Trigonal Li3AcBi2 from first principles

The starting structure is a guess, made by putting other elements into another crystal's structure, and relaxing or resizing it with learned potentials.

How was it computed?
PBEsol: plane-wave DFT (VASP), gave the structure
HSE06: hybrid DFT (VASP), relaxed for itself
SevenNet-l3i5: machine-learned potential, relaxed for itself
r2SCAN: meta-GGA DFT (VASP), relaxed for itself

Computing times, on virtual CPUs of a shared Intel Xeon server
Method | k-points | One run
PBEsol (VASP) | 6×6×3 | 48 s on 1 CPU
r2SCAN (VASP) | 6×6×3 | 2.5 min on 1 CPU
MS0 (VASP) | 6×6×3 | 2.5 min on 1 CPU
N12-SX (VASP) | 4×4×2 | 2.5 min on 8 CPUs
HSE06 (VASP) | 4×4×2 | 3.3 min on 8 CPUs
SevenNet-l3i5 | n/a | under 1 s on 1 CPU
One run is the wall time to compute the 6-atom cell from scratch, at fixed geometry with those k-points, plus any analysis of its bands, orbitals and charges, which differs between methods. Semilocal runs correct the energies, forces and stresses of N12-SX (VASP) and HSE06 (VASP) for a coarse k-mesh, and a single run's time leaves them out.

Spin-orbit coupling is left out of the properties listed below, though the crystal holds Ac and Bi. The HSE06 k-mesh is coarse, which can put its gap about 0.05 eV off.

Where are the atoms?
The crystal is trigonal (P-3m1). Its primitive cell in extended XYZ format, in Å:
6
Lattice="4.749 0 0 -2.3745 4.1128 0 0 0 7.6889" pbc="T T T"
Li 0 0 0
Li 0 2.742 1.085
Li 2.375 1.371 6.603
Bi 0 2.742 5.873
Bi 2.375 1.371 1.816
Ac 0 0 3.844

What is known of its stability?
At 0 K, PBEsol finds no imaginary vibration at the zone centre.

What does the calculation predict?
Property | Method and value
Band gap (eV) | PBEsol gives 0.11, HSE06 gives 0.55, r2SCAN gives 0.54
Formation energy (eV/atom) | PBEsol gives −0.757, HSE06 gives −0.884, SevenNet-l3i5 gives −0.688, r2SCAN gives −0.896
Volume per atom (Å³) | PBEsol gives 25.03, HSE06 gives 25.63, SevenNet-l3i5 gives 26.54, r2SCAN gives 25.94
Bulk modulus (GPa) | PBEsol gives 38, SevenNet-l3i5 gives 36
Harmonic-mean electron mass (m_e) | HSE06 gives 0.265, r2SCAN gives 0.286
Harmonic-mean hole mass (m_e) | HSE06 gives 0.21, r2SCAN gives 0.24
Shear modulus (GPa) | PBEsol gives 27, SevenNet-l3i5 gives 13